Relaxed surfaces of Al2TiS4 (P-3m1)

Miller indices refer to the conventional cell with roughly a = 3.6 Å, c = 12.2 Å. A slab's termination, or an adsorbate's site, needn't be the most stable one. Unless it was free, the lattice is the bulk crystal's, which may come from another functional.

A (0001) slab (4 Al, 8 S and 2 Ti atoms), relaxed in r2SCAN+rVV10 with the first 6 atoms held:
14
Lattice="3.6413 0 0 0 6.3026 0 0 0 23.7414" pbc="T T F"
S 1.821 1.189 10.48
S 0 4.34 10.48
Ti 0 0.163 11.871
Ti 1.821 3.315 11.871
S 0 2.289 13.262
S 1.821 5.441 13.262
S 0 2.179 7.346
S 1.821 5.33 7.346
Al 1.821 1.126 8.305
Al 0 4.278 8.305
Al 0 2.351 15.436
Al 1.821 5.503 15.436
S 1.821 1.299 16.395
S 0 4.45 16.395
